Relaxed structures: Fm-3m RbF(100) on Ia-3 Pr2O3(100)

8 cells of RbF(100) on 1 of Pr2O3(100), with [010] along [001]; the film is strained by +0.4% and +0.4% in the plane and +0.1% along its normal. The learned potential PET-MAD placed the film on the substrate, for up to three pairs of terminations. DFT then relaxed up to 6 Å on each side of the interface, with the rest of the substrate held and the rest of the film rigid, and the same atoms of each slab alone.

The interface (56 F, 96 O, 64 Pr and 56 Rb atoms), relaxed in r2SCAN+rVV10:
272
Lattice="11.216 0 0 0 11.216 0 0 0 56" pbc="T T F"
Pr 5.839 2.95 7.031
Pr 5.382 8.559 7.04
Pr 2.602 0.275 7.448
Pr 8.618 5.883 7.441
O 6.541 4.845 7.916
O 4.043 2.166 7.986
O 7.177 7.777 7.989
O 4.665 10.439 7.953
O 6.943 1.715 8.29
O 9.632 4.128 8.279
O 4.271 7.317 8.285
O 1.582 9.735 8.275
O 1.372 1.39 8.888
O 9.845 6.992 8.886
O 9.009 10.888 9.237
O 2.22 5.286 9.252
Pr 8.749 2.4 9.681
Pr 2.471 8.014 9.68
Pr 2.781 3.121 9.835
Pr 8.438 8.724 9.838
Pr 5.653 0.415 9.863
Pr 11.157 5.272 9.902
Pr 5.561 6.02 9.858
Pr 0.057 10.881 9.908
O 4.562 4.316 11.085
O 6.661 9.924 11.087
O 10.183 1.318 11.17
O 1.027 6.928 11.166
O 3.987 1.301 11.264
O 7.064 1.701 11.313
O 9.479 4.23 11.324
O 7.232 6.907 11.26
O 4.156 7.311 11.306
O 1.741 9.838 11.326
O 1.382 3.92 11.61
O 9.838 9.532 11.608
Pr 8.433 0.014 12.368
Pr 2.778 5.622 12.362
Pr 5.272 2.804 12.732
Pr 10.88 2.804 12.732
Pr 0.336 8.412 12.732
Pr 5.944 8.412 12.732
Pr 2.804 0 13.068
Pr 8.412 5.608 13.068
O 1.365 1.673 13.959
O 6.973 3.935 13.959
O 9.851 7.281 13.959
O 4.243 9.543 13.959
O 9.543 1.227 14.098
O 3.935 4.381 14.098
O 1.673 6.835 14.098
O 7.281 9.989 14.098
O 4.381 1.365 14.405
O 9.989 4.243 14.405
O 6.835 6.973 14.405
O 1.227 9.851 14.405
Pr 0 0.336 15.536
Pr 2.804 2.804 15.536
Pr 8.412 2.804 15.536
Pr 5.608 5.272 15.536
Pr 0 5.944 15.536
Pr 2.804 8.412 15.536
Pr 8.412 8.412 15.536
Pr 5.608 10.88 15.536
O 6.835 1.365 16.667
O 1.227 4.243 16.667
O 4.381 6.973 16.667
O 9.989 9.851 16.667
O 1.673 1.227 16.975
O 7.281 4.381 16.975
O 9.543 6.835 16.975
O 3.935 9.989 16.975
O 9.851 1.673 17.113
O 4.243 3.935 17.113
O 1.365 7.281 17.113
O 6.973 9.543 17.113
Pr 8.412 0 18.004
Pr 2.804 5.608 18.004
Pr 0.336 2.804 18.34
Pr 5.944 2.804 18.34
Pr 5.272 8.412 18.34
Pr 10.88 8.412 18.34
Pr 2.804 0 18.676
Pr 8.412 5.608 18.676
O 4.243 1.673 19.567
O 9.851 3.935 19.567
O 6.973 7.281 19.567
O 1.365 9.543 19.567
O 7.281 1.227 19.706
O 1.673 4.381 19.706
O 3.935 6.835 19.706
O 9.543 9.989 19.706
O 1.227 1.365 20.013
O 6.835 4.243 20.013
O 9.989 6.973 20.013
O 4.381 9.851 20.013
Pr 5.608 0.336 21.144
Pr 2.804 2.804 21.144
Pr 8.412 2.804 21.144
Pr 0 5.272 21.144
Pr 5.608 5.944 21.144
Pr 2.804 8.412 21.144
Pr 8.412 8.412 21.144
Pr 0 10.88 21.144
O 9.989 1.365 22.275
O 4.381 4.243 22.275
O 1.227 6.973 22.275
O 6.835 9.851 22.275
O 3.935 1.227 22.583
O 9.543 4.381 22.583
O 7.281 6.835 22.583
O 1.673 9.989 22.583
O 6.973 1.673 22.721
O 1.365 3.935 22.721
O 4.243 7.281 22.721
O 9.851 9.543 22.721
Pr 8.412 0 23.612
Pr 2.804 5.608 23.612
Pr 5.266 2.805 23.941
Pr 5.946 8.411 23.935
Pr 10.873 2.808 23.96
Pr 0.352 8.422 23.969
Pr 8.409 5.606 24.278
Pr 2.804 11.212 24.282
O 6.975 3.935 25.122
O 4.246 9.543 25.13
O 1.368 1.677 25.199
O 9.851 7.285 25.207
O 9.565 1.228 25.336
O 3.892 4.344 25.319
O 7.316 9.946 25.298
O 1.657 6.827 25.351
O 4.375 1.369 25.621
O 10.031 4.273 25.647
O 6.825 6.972 25.615
O 1.209 9.875 25.653
Pr 11.19 5.997 26.743
Pr 8.351 8.393 26.747
Pr 0.02 0.382 26.76
Pr 2.85 2.76 26.757
Pr 8.338 2.875 26.792
Pr 5.612 5.267 26.774
Pr 2.907 8.5 26.826
Pr 5.608 10.871 26.761
O 6.924 1.284 27.846
O 4.303 6.881 27.923
O 9.988 9.936 27.935
O 1.203 4.355 28.013
O 7.33 4.51 28.052
O 3.89 10.141 28.087
O 1.522 1.405 28.328
O 7.061 9.539 28.305
O 9.818 1.765 28.437
O 4.152 3.889 28.352
O 9.669 7.007 28.356
O 1.402 7.415 28.422
Pr 2.854 5.576 29.07
Pr 8.303 11.213 29.124
Pr 10.898 8.454 29.414
Pr 0.252 2.83 29.485
Rb 6.146 3.009 29.887
Rb 3.516 0.613 30.045
Rb 5.262 8.703 29.994
Rb 7.897 5.95 30.128
F 9.582 3.79 30.939
F 9.776 10.194 30.944
F 7.009 0.629 31.067
F 2.109 4.792 31.201
F 0.666 1.831 31.648
F 0.422 7.789 31.687
F 5.654 6.478 31.759
F 3.456 9.796 31.994
Rb 9.225 1.464 32.176
Rb 3.164 7.182 32.209
Rb 0.947 10.418 32.198
Rb 11.063 5.293 32.397
Rb 6.329 6.971 34.437
Rb 6.255 1.336 34.7
Rb 3.554 4.221 34.694
F 9.213 6.919 34.748
Rb 9.074 9.733 34.733
Rb 3.675 9.924 34.739
F 9.151 1.407 34.817
Rb 0.803 1.619 34.79
F 0.634 4.406 34.827
F 3.452 7.04 34.831
F 0.693 10.008 34.83
F 3.518 1.481 34.877
F 6.299 4.119 34.863
Rb 8.978 4.208 34.938
Rb 0.709 7.26 34.946
F 6.402 9.786 34.9
F 0.711 1.441 37.59
Rb 3.514 1.441 37.59
F 6.319 1.441 37.59
Rb 9.123 1.441 37.59
Rb 0.711 4.245 37.59
F 3.514 4.245 37.59
Rb 6.319 4.245 37.59
F 9.123 4.245 37.59
F 0.711 7.049 37.59
Rb 3.514 7.049 37.59
F 6.319 7.049 37.59
Rb 9.123 7.049 37.59
Rb 0.711 9.853 37.59
F 3.514 9.853 37.59
Rb 6.319 9.853 37.59
F 9.123 9.853 37.59
Rb 0.711 1.441 40.387
F 3.514 1.441 40.387
Rb 6.319 1.441 40.387
F 9.123 1.441 40.387
F 0.711 4.245 40.387
Rb 3.514 4.245 40.387
F 6.319 4.245 40.387
Rb 9.123 4.245 40.387
Rb 0.711 7.049 40.387
F 3.514 7.049 40.387
Rb 6.319 7.049 40.387
F 9.123 7.049 40.387
F 0.711 9.853 40.387
Rb 3.514 9.853 40.387
F 6.319 9.853 40.387
Rb 9.123 9.853 40.387
F 0.711 1.441 43.184
Rb 3.514 1.441 43.184
F 6.319 1.441 43.184
Rb 9.123 1.441 43.184
Rb 0.711 4.245 43.184
F 3.514 4.245 43.184
Rb 6.319 4.245 43.184
F 9.123 4.245 43.184
F 0.711 7.049 43.184
Rb 3.514 7.049 43.184
F 6.319 7.049 43.184
Rb 9.123 7.049 43.184
Rb 0.711 9.853 43.184
F 3.514 9.853 43.184
Rb 6.319 9.853 43.184
F 9.123 9.853 43.184
Rb 0.72 1.449 45.979
F 3.513 1.444 46.008
Rb 6.328 1.449 45.979
F 9.121 1.444 46.008
F 0.709 4.247 46.008
F 6.317 4.247 46.008
Rb 3.524 4.253 45.979
Rb 9.132 4.253 45.979
Rb 0.72 7.057 45.979
F 3.513 7.051 46.008
Rb 6.328 7.057 45.979
F 9.121 7.051 46.008
F 0.709 9.855 46.008
Rb 3.524 9.861 45.979
F 6.317 9.855 46.008
Rb 9.132 9.861 45.979
F 0.709 1.439 48.729
F 6.317 1.439 48.729
F 3.513 4.243 48.729
F 9.121 4.243 48.729
F 0.709 7.047 48.729
F 6.317 7.047 48.729
F 3.513 9.851 48.729
F 9.121 9.851 48.729
Rb 3.514 1.441 48.782
Rb 9.122 1.441 48.782
Rb 0.71 4.245 48.782
Rb 6.318 4.245 48.782
Rb 3.514 7.049 48.782
Rb 9.122 7.049 48.782
Rb 0.71 9.853 48.782
Rb 6.318 9.853 48.782

The strained slab of Fm-3m RbF(100) alone (56 F and 56 Rb atoms), relaxed in r2SCAN+rVV10:
112
Lattice="11.216 0 0 0 11.216 0 0 0 30.24" pbc="T T F"
Rb 3.568 1.347 6.724
Rb 9.176 1.347 6.724
Rb 0.764 4.151 6.724
Rb 6.372 4.151 6.724
Rb 3.568 6.955 6.724
Rb 9.176 6.955 6.724
Rb 0.764 9.759 6.724
Rb 6.372 9.759 6.724
F 0.763 1.347 6.778
F 6.371 1.347 6.778
F 3.567 4.151 6.778
F 9.175 4.151 6.778
F 0.763 6.955 6.778
F 6.371 6.955 6.778
F 3.567 9.759 6.778
F 9.175 9.759 6.778
Rb 0.765 1.347 9.533
F 3.567 1.347 9.503
Rb 6.373 1.347 9.533
F 9.175 1.347 9.503
F 0.763 4.152 9.503
Rb 3.569 4.151 9.533
F 6.371 4.152 9.503
Rb 9.177 4.151 9.533
Rb 0.765 6.955 9.533
F 3.567 6.955 9.503
Rb 6.373 6.955 9.533
F 9.175 6.955 9.503
F 0.763 9.759 9.503
Rb 3.569 9.759 9.533
F 6.371 9.759 9.503
Rb 9.177 9.759 9.533
F 0.766 1.346 12.324
Rb 3.57 1.346 12.324
F 6.374 1.346 12.324
Rb 9.178 1.346 12.324
Rb 0.766 4.15 12.324
F 3.57 4.15 12.324
Rb 6.374 4.15 12.324
F 9.178 4.15 12.324
F 0.766 6.954 12.324
Rb 3.57 6.954 12.324
F 6.374 6.954 12.324
Rb 9.178 6.954 12.324
Rb 0.766 9.758 12.324
F 3.57 9.758 12.324
Rb 6.374 9.758 12.324
F 9.178 9.758 12.324
Rb 0.766 1.346 15.122
F 3.57 1.346 15.122
Rb 6.374 1.346 15.122
F 9.178 1.346 15.122
F 0.766 4.15 15.122
Rb 3.57 4.15 15.122
F 6.374 4.15 15.122
Rb 9.178 4.15 15.122
Rb 0.766 6.954 15.122
F 3.57 6.954 15.122
Rb 6.374 6.954 15.122
F 9.178 6.954 15.122
F 0.766 9.758 15.122
Rb 3.57 9.758 15.122
F 6.374 9.758 15.122
Rb 9.178 9.758 15.122
F 0.766 1.346 17.919
Rb 3.57 1.346 17.919
F 6.374 1.346 17.919
Rb 9.178 1.346 17.919
Rb 0.766 4.15 17.919
F 3.57 4.15 17.919
Rb 6.374 4.15 17.919
F 9.178 4.15 17.919
F 0.766 6.954 17.919
Rb 3.57 6.954 17.919
F 6.374 6.954 17.919
Rb 9.178 6.954 17.919
Rb 0.766 9.758 17.919
F 3.57 9.758 17.919
Rb 6.374 9.758 17.919
F 9.178 9.758 17.919
F 3.568 1.349 20.743
F 9.176 1.349 20.743
Rb 0.775 1.355 20.713
Rb 6.383 1.355 20.713
F 0.764 4.153 20.743
Rb 3.579 4.159 20.713
F 6.372 4.153 20.743
Rb 9.188 4.159 20.713
Rb 0.775 6.963 20.713
F 3.568 6.957 20.743
Rb 6.383 6.963 20.713
F 9.176 6.957 20.743
F 0.764 9.761 20.743
Rb 3.579 9.767 20.713
F 6.372 9.761 20.743
Rb 9.188 9.767 20.713
F 0.764 1.345 23.463
Rb 3.569 1.347 23.516
F 6.372 1.345 23.463
Rb 9.177 1.347 23.516
F 3.568 4.149 23.463
F 9.176 4.149 23.463
Rb 0.765 4.151 23.516
Rb 6.373 4.151 23.516
F 0.764 6.953 23.463
Rb 3.569 6.955 23.516
F 6.372 6.953 23.463
Rb 9.177 6.955 23.516
Rb 0.765 9.758 23.516
F 3.568 9.757 23.463
Rb 6.373 9.758 23.516
F 9.176 9.757 23.463

The interface (56 F, 96 O, 64 Pr and 56 Rb atoms), relaxed in r2SCAN+rVV10:
272
Lattice="11.216 0 0 0 11.216 0 0 0 57.6" pbc="T T F"
O 1.799 1.524 7.195
Pr 0.659 2.997 8.299
Pr 5.096 8.176 8.399
Pr 2.752 0.167 8.645
Pr 8.448 5.589 8.898
O 9.906 3.889 9.418
O 6.895 7.386 9.386
O 4.031 6.943 9.709
O 1.453 9.72 9.708
O 4.571 9.81 9.703
O 4.202 1.545 9.763
O 1.657 4.301 9.792
O 1.17 1.422 9.995
O 7.137 4.376 10.176
O 9.678 6.871 10.188
O 8.242 0.109 10.543
Pr 5.766 0.36 11.044
Pr 8.566 2.602 11.067
Pr 8.255 8.626 11.087
Pr 11.179 10.902 11.086
Pr 2.853 2.781 11.204
Pr 0.035 5.313 11.182
Pr 5.607 5.872 11.204
Pr 2.762 8.471 11.155
O 1.262 7.02 12.311
O 10.134 1.336 12.418
O 4.397 4.262 12.352
O 6.666 9.855 12.412
O 7.302 6.941 12.546
O 9.546 4.286 12.574
O 9.814 9.493 12.646
O 1.587 10.039 12.623
O 4.038 1.174 12.667
O 7.018 1.764 12.707
O 4.249 7.276 12.71
O 1.375 3.999 12.785
Pr 8.398 0.019 13.594
Pr 2.816 5.629 13.684
Pr 5.272 2.804 14.012
Pr 10.88 2.804 14.012
Pr 0.336 8.412 14.012
Pr 5.944 8.412 14.012
Pr 2.804 0 14.348
Pr 8.412 5.608 14.348
O 1.365 1.673 15.239
O 6.973 3.935 15.239
O 9.851 7.281 15.239
O 4.243 9.543 15.239
O 9.543 1.227 15.378
O 3.935 4.381 15.378
O 1.673 6.835 15.378
O 7.281 9.989 15.378
O 4.381 1.365 15.685
O 9.989 4.243 15.685
O 6.835 6.973 15.685
O 1.227 9.851 15.685
Pr 0 0.336 16.816
Pr 2.804 2.804 16.816
Pr 8.412 2.804 16.816
Pr 5.608 5.272 16.816
Pr 0 5.944 16.816
Pr 2.804 8.412 16.816
Pr 8.412 8.412 16.816
Pr 5.608 10.88 16.816
O 6.835 1.365 17.947
O 1.227 4.243 17.947
O 4.381 6.973 17.947
O 9.989 9.851 17.947
O 1.673 1.227 18.255
O 7.281 4.381 18.255
O 9.543 6.835 18.255
O 3.935 9.989 18.255
O 9.851 1.673 18.393
O 4.243 3.935 18.393
O 1.365 7.281 18.393
O 6.973 9.543 18.393
Pr 8.412 0 19.284
Pr 2.804 5.608 19.284
Pr 0.336 2.804 19.62
Pr 5.944 2.804 19.62
Pr 5.272 8.412 19.62
Pr 10.88 8.412 19.62
Pr 2.804 0 19.957
Pr 8.412 5.608 19.957
O 4.243 1.673 20.847
O 9.851 3.935 20.847
O 6.973 7.281 20.847
O 1.365 9.543 20.847
O 7.281 1.227 20.986
O 1.673 4.381 20.986
O 3.935 6.835 20.986
O 9.543 9.989 20.986
O 1.227 1.365 21.293
O 6.835 4.243 21.293
O 9.989 6.973 21.293
O 4.381 9.851 21.293
Pr 5.608 0.336 22.424
Pr 2.804 2.804 22.424
Pr 8.412 2.804 22.424
Pr 0 5.272 22.424
Pr 5.608 5.944 22.424
Pr 2.804 8.412 22.424
Pr 8.412 8.412 22.424
Pr 0 10.88 22.424
O 9.989 1.365 23.555
O 4.381 4.243 23.555
O 1.227 6.973 23.555
O 6.835 9.851 23.555
O 3.935 1.227 23.863
O 9.543 4.381 23.863
O 7.281 6.835 23.863
O 1.673 9.989 23.863
O 6.973 1.673 24.002
O 1.365 3.935 24.002
O 4.243 7.281 24.002
O 9.851 9.543 24.002
Pr 8.412 0 24.892
Pr 2.804 5.608 24.892
Pr 5.317 2.792 25.236
Pr 10.879 2.827 25.226
Pr 0.313 8.395 25.244
Pr 5.949 8.427 25.232
Pr 8.399 5.604 25.562
Pr 2.814 11.2 25.59
O 4.237 9.521 26.433
O 6.992 3.931 26.517
O 9.802 7.264 26.466
O 9.542 1.243 26.582
O 1.365 1.686 26.575
O 1.634 6.83 26.606
O 7.275 9.963 26.586
O 3.948 4.373 26.652
O 4.405 1.389 26.872
O 10.003 4.258 26.904
O 6.779 6.924 26.904
O 1.182 9.862 26.853
Pr 11.122 0.343 27.959
Pr 2.869 2.873 27.965
Pr 8.502 2.855 28.136
Pr 5.654 5.295 28.095
Pr 11.169 5.974 28.059
Pr 8.283 8.355 28.101
Pr 2.801 8.489 28.069
Pr 5.51 10.822 28.147
O 1.406 4.383 29.023
O 9.998 9.821 29.036
O 6.811 1.368 29.148
O 4.197 6.799 29.137
O 3.496 10.372 29.237
O 9.903 1.578 29.522
O 7.17 4.265 29.622
O 9.595 6.927 29.575
O 6.978 9.595 29.576
O 1.384 7.409 29.734
O 4.169 3.738 29.781
Pr 2.749 5.601 30.34
Pr 8.478 11.139 30.39
Pr 5.995 2.774 30.695
Pr 10.75 8.431 30.729
Rb 3.336 9.021 31.713
O 9.552 9.973 32.03
F 7.349 1.225 32.076
F 2.901 5.457 32.736
F 0.666 8.148 32.881
Rb 2.826 2.723 33.135
F 5.569 3.078 33.087
Rb 5.705 5.795 33.12
Rb 0.306 0.056 33.236
Rb 8.794 3.057 33.223
Rb 0.063 5.528 33.187
F 2.984 0.066 33.292
Rb 8.072 8.237 33.278
F 5.42 8.436 33.404
Rb 5.572 11.084 33.395
F 0.196 2.826 33.459
F 8.522 5.649 33.45
Rb 0.144 8.401 35.794
F 5.682 5.615 35.942
Rb 2.889 5.676 35.88
F 2.933 2.822 35.954
Rb 5.705 2.843 35.966
F 8.517 2.762 35.981
F 0.098 5.606 35.955
F 8.473 8.45 36.01
F 0.067 11.2 36.013
Rb 2.885 11.151 36.035
F 5.759 0.028 36.054
Rb 0.142 2.801 36.119
Rb 8.499 5.624 36.113
Rb 5.579 8.399 36.093
Rb 8.538 11.199 36.074
F 2.841 8.396 36.17
Rb 0.091 0.001 38.819
F 2.895 0.001 38.819
Rb 5.699 0.001 38.819
F 8.503 0.001 38.819
F 0.091 2.805 38.819
Rb 2.895 2.805 38.819
F 5.699 2.805 38.819
Rb 8.503 2.805 38.819
Rb 0.091 5.609 38.819
F 2.895 5.609 38.819
Rb 5.699 5.609 38.819
F 8.503 5.609 38.819
F 0.091 8.413 38.819
Rb 2.895 8.413 38.819
F 5.699 8.413 38.819
Rb 8.503 8.413 38.819
F 0.091 0.001 41.616
Rb 2.895 0.001 41.616
F 5.699 0.001 41.616
Rb 8.503 0.001 41.616
Rb 0.091 2.805 41.616
F 2.895 2.805 41.616
Rb 5.699 2.805 41.616
F 8.503 2.805 41.616
F 0.091 5.609 41.616
Rb 2.895 5.609 41.616
F 5.699 5.609 41.616
Rb 8.503 5.609 41.616
Rb 0.091 8.413 41.616
F 2.895 8.413 41.616
Rb 5.699 8.413 41.616
F 8.503 8.413 41.616
Rb 0.091 0.001 44.413
F 2.895 0.001 44.413
Rb 5.699 0.001 44.413
F 8.503 0.001 44.413
F 0.091 2.805 44.413
Rb 2.895 2.805 44.413
F 5.699 2.805 44.413
Rb 8.503 2.805 44.413
Rb 0.091 5.609 44.413
F 2.895 5.609 44.413
Rb 5.699 5.609 44.413
F 8.503 5.609 44.413
F 0.091 8.413 44.413
Rb 2.895 8.413 44.413
F 5.699 8.413 44.413
Rb 8.503 8.413 44.413
F 0.089 0.004 47.237
Rb 2.904 0.009 47.208
F 5.697 0.004 47.237
Rb 8.512 0.009 47.208
Rb 0.1 2.813 47.208
F 2.893 2.808 47.237
Rb 5.708 2.813 47.208
F 8.501 2.808 47.237
F 0.089 5.612 47.237
Rb 2.904 5.617 47.208
F 5.697 5.612 47.237
Rb 8.512 5.617 47.208
Rb 0.1 8.421 47.208
F 2.893 8.416 47.237
Rb 5.708 8.421 47.208
F 8.501 8.416 47.237
Rb 0.09 0.001 50.011
F 2.893 -0.001 49.958
Rb 5.698 0.001 50.011
F 8.501 -0.001 49.958
F 0.089 2.803 49.958
Rb 2.894 2.805 50.011
F 5.697 2.803 49.958
Rb 8.502 2.805 50.011
Rb 0.09 5.609 50.011
F 2.893 5.607 49.958
Rb 5.698 5.609 50.011
F 8.501 5.607 49.958
F 0.089 8.411 49.958
Rb 2.894 8.413 50.011
F 5.697 8.411 49.958
Rb 8.502 8.413 50.011

The interface (56 F, 96 O, 64 Pr and 56 Rb atoms), relaxed in r2SCAN+rVV10:
272
Lattice="11.216 0 0 0 11.216 0 0 0 57.6" pbc="T T F"
O 1.601 1.501 6.945
O 4.033 9.737 6.948
Pr 0.566 2.927 8.062
Pr 5.058 8.305 8.065
Pr 2.809 0.007 8.153
Pr 8.416 5.614 8.582
O 9.799 3.868 9.24
O 7.042 7.368 9.234
O 4.223 1.483 9.511
O 1.639 4.339 9.488
O 3.98 6.884 9.486
O 1.393 9.741 9.504
O 1.151 1.519 9.847
O 7.068 4.445 9.893
O 9.766 6.784 9.892
O 4.458 9.701 9.854
Pr 2.883 2.855 10.826
Pr 2.723 8.367 10.823
Pr 5.409 0.249 10.946
Pr 0.091 5.287 10.895
Pr 5.514 5.934 10.897
Pr 0.196 10.975 10.942
Pr 8.449 2.919 10.986
Pr 8.376 8.306 10.985
O 9.941 1.387 12.099
O 4.42 4.256 12.139
O 1.194 6.965 12.138
O 6.885 9.829 12.1
O 6.956 1.651 12.345
O 9.872 9.568 12.344
O 3.939 1.216 12.444
O 9.525 4.353 12.388
O 7.309 6.864 12.385
O 1.662 10.008 12.443
O 1.365 3.948 12.538
O 4.246 7.276 12.535
Pr 8.409 0.002 13.385
Pr 2.805 5.61 13.457
Pr 5.272 2.804 13.789
Pr 10.88 2.804 13.789
Pr 0.336 8.412 13.789
Pr 5.944 8.412 13.789
Pr 2.804 0 14.125
Pr 8.412 5.608 14.125
O 1.365 1.673 15.016
O 6.973 3.935 15.016
O 9.851 7.281 15.016
O 4.243 9.543 15.016
O 9.543 1.227 15.154
O 3.935 4.381 15.154
O 1.673 6.835 15.154
O 7.281 9.989 15.154
O 4.381 1.365 15.462
O 9.989 4.243 15.462
O 6.835 6.973 15.462
O 1.227 9.851 15.462
Pr 0 0.336 16.593
Pr 2.804 2.804 16.593
Pr 8.412 2.804 16.593
Pr 5.608 5.272 16.593
Pr 0 5.944 16.593
Pr 2.804 8.412 16.593
Pr 8.412 8.412 16.593
Pr 5.608 10.88 16.593
O 6.835 1.365 17.724
O 1.227 4.243 17.724
O 4.381 6.973 17.724
O 9.989 9.851 17.724
O 1.673 1.227 18.032
O 7.281 4.381 18.032
O 9.543 6.835 18.032
O 3.935 9.989 18.032
O 9.851 1.673 18.17
O 4.243 3.935 18.17
O 1.365 7.281 18.17
O 6.973 9.543 18.17
Pr 8.412 0 19.061
Pr 2.804 5.608 19.061
Pr 0.336 2.804 19.397
Pr 5.944 2.804 19.397
Pr 5.272 8.412 19.397
Pr 10.88 8.412 19.397
Pr 2.804 0 19.733
Pr 8.412 5.608 19.733
O 4.243 1.673 20.624
O 9.851 3.935 20.624
O 6.973 7.281 20.624
O 1.365 9.543 20.624
O 7.281 1.227 20.762
O 1.673 4.381 20.762
O 3.935 6.835 20.762
O 9.543 9.989 20.762
O 1.227 1.365 21.07
O 6.835 4.243 21.07
O 9.989 6.973 21.07
O 4.381 9.851 21.07
Pr 5.608 0.336 22.201
Pr 2.804 2.804 22.201
Pr 8.412 2.804 22.201
Pr 0 5.272 22.201
Pr 5.608 5.944 22.201
Pr 2.804 8.412 22.201
Pr 8.412 8.412 22.201
Pr 0 10.88 22.201
O 9.989 1.365 23.332
O 4.381 4.243 23.332
O 1.227 6.973 23.332
O 6.835 9.851 23.332
O 3.935 1.227 23.64
O 9.543 4.381 23.64
O 7.281 6.835 23.64
O 1.673 9.989 23.64
O 6.973 1.673 23.778
O 1.365 3.935 23.778
O 4.243 7.281 23.778
O 9.851 9.543 23.778
Pr 8.412 0 24.669
Pr 2.804 5.608 24.669
Pr 5.309 2.803 25.026
Pr 10.875 2.815 25.019
Pr 0.298 8.412 25.026
Pr 5.949 8.399 25.019
Pr 8.411 5.607 25.349
Pr 2.803 11.215 25.407
O 9.481 1.259 26.338
O 7.003 3.93 26.263
O 9.819 7.284 26.26
O 7.341 9.956 26.336
O 1.329 1.643 26.392
O 3.931 4.39 26.39
O 1.676 6.824 26.39
O 4.277 9.57 26.392
O 4.337 1.392 26.693
O 10.047 4.281 26.665
O 6.774 6.932 26.665
O 1.269 9.822 26.694
Pr 10.977 0.266 27.732
Pr 2.812 2.976 27.745
Pr 2.794 8.236 27.748
Pr 5.845 10.947 27.73
Pr 5.679 5.248 27.895
Pr 11.143 5.965 27.892
Pr 8.534 2.91 27.995
Pr 8.288 8.303 27.992
O 6.822 1.496 28.808
O 10 9.715 28.808
O 1.401 4.451 28.873
O 4.202 6.759 28.875
O 9.908 1.533 29.287
O 6.911 9.677 29.284
O 7.233 4.349 29.362
O 9.585 6.86 29.357
O 4.163 3.768 29.5
O 1.439 7.442 29.499
Pr 2.8 5.605 30.227
Pr 8.408 11.212 30.366
Pr 6.077 2.86 30.605
Pr 10.739 8.347 30.605
O 7.192 1.312 31.749
O 9.616 9.888 31.75
F 2.799 5.598 32.628
F 5.258 3.302 32.885
F 0.337 7.89 32.88
Rb 2.698 2.7 33.609
Rb 11.064 5.369 33.601
Rb 5.734 5.834 33.587
Rb 2.885 8.51 33.617
Rb 5.729 0.021 33.65
Rb 8.461 2.672 33.73
Rb 8.332 8.535 33.726
Rb 11.069 11.188 33.653
F 2.792 11.213 33.795
F 0.022 2.721 33.898
F 8.399 5.605 33.885
F 5.557 8.485 33.895
F 8.401 11.212 34.27
F 2.819 2.844 36.488
Rb 5.604 2.808 36.546
F 0.037 5.592 36.491
F 5.536 5.598 36.483
F 2.755 8.349 36.487
Rb 11.188 8.382 36.55
Rb 2.786 11.206 36.537
F 5.555 0.065 36.599
Rb 11.172 2.724 36.592
F 8.351 2.821 36.621
Rb 2.789 5.596 36.59
Rb 8.395 5.594 36.577
F 8.438 8.369 36.62
Rb 5.617 8.463 36.589
F 0.017 11.123 36.6
Rb 8.391 11.201 36.76
Rb 2.791 2.789 39.385
F 5.595 2.789 39.385
Rb 8.399 2.789 39.385
F 11.203 2.789 39.385
F 2.791 5.593 39.385
Rb 5.595 5.593 39.385
F 8.399 5.593 39.385
Rb 11.203 5.593 39.385
Rb 2.791 8.398 39.385
F 5.595 8.398 39.385
Rb 8.399 8.398 39.385
F 11.203 8.398 39.385
F 2.791 11.201 39.385
Rb 5.595 11.201 39.385
F 8.399 11.201 39.385
Rb 11.203 11.201 39.385
F 2.791 2.789 42.182
Rb 5.595 2.789 42.182
F 8.399 2.789 42.182
Rb 11.203 2.789 42.182
Rb 2.791 5.593 42.182
F 5.595 5.593 42.182
Rb 8.399 5.593 42.182
F 11.203 5.593 42.182
F 2.791 8.398 42.182
Rb 5.595 8.398 42.182
F 8.399 8.398 42.182
Rb 11.203 8.398 42.182
Rb 2.791 11.201 42.182
F 5.595 11.201 42.182
Rb 8.399 11.201 42.182
F 11.203 11.201 42.182
Rb 2.791 2.789 44.979
F 5.595 2.789 44.979
Rb 8.399 2.789 44.979
F 11.203 2.789 44.979
F 2.791 5.593 44.979
Rb 5.595 5.593 44.979
F 8.399 5.593 44.979
Rb 11.203 5.593 44.979
Rb 2.791 8.398 44.979
F 5.595 8.398 44.979
Rb 8.399 8.398 44.979
F 11.203 8.398 44.979
F 2.791 11.201 44.979
Rb 5.595 11.201 44.979
F 8.399 11.201 44.979
Rb 11.203 11.201 44.979
F 2.789 2.792 47.803
Rb 5.604 2.798 47.773
F 8.397 2.792 47.803
Rb 11.213 2.798 47.773
Rb 2.801 5.602 47.773
F 5.593 5.596 47.803
Rb 8.409 5.602 47.773
F 11.201 5.596 47.803
F 2.789 8.4 47.803
Rb 5.604 8.406 47.773
F 8.397 8.4 47.803
Rb 11.213 8.406 47.773
Rb 2.801 11.21 47.773
F 5.593 11.204 47.803
Rb 8.409 11.21 47.773
F 11.201 11.204 47.803
F 5.593 2.788 50.524
F 11.201 2.788 50.524
F 2.789 5.592 50.524
F 8.397 5.592 50.524
F 5.593 8.396 50.524
F 11.201 8.396 50.524
F 2.789 11.2 50.524
F 8.397 11.2 50.524
Rb 2.79 2.79 50.577
Rb 8.398 2.79 50.577
Rb 5.594 5.594 50.577
Rb 11.202 5.594 50.577
Rb 2.79 8.398 50.577
Rb 8.398 8.398 50.577
Rb 5.594 11.202 50.577
Rb 11.202 11.202 50.577
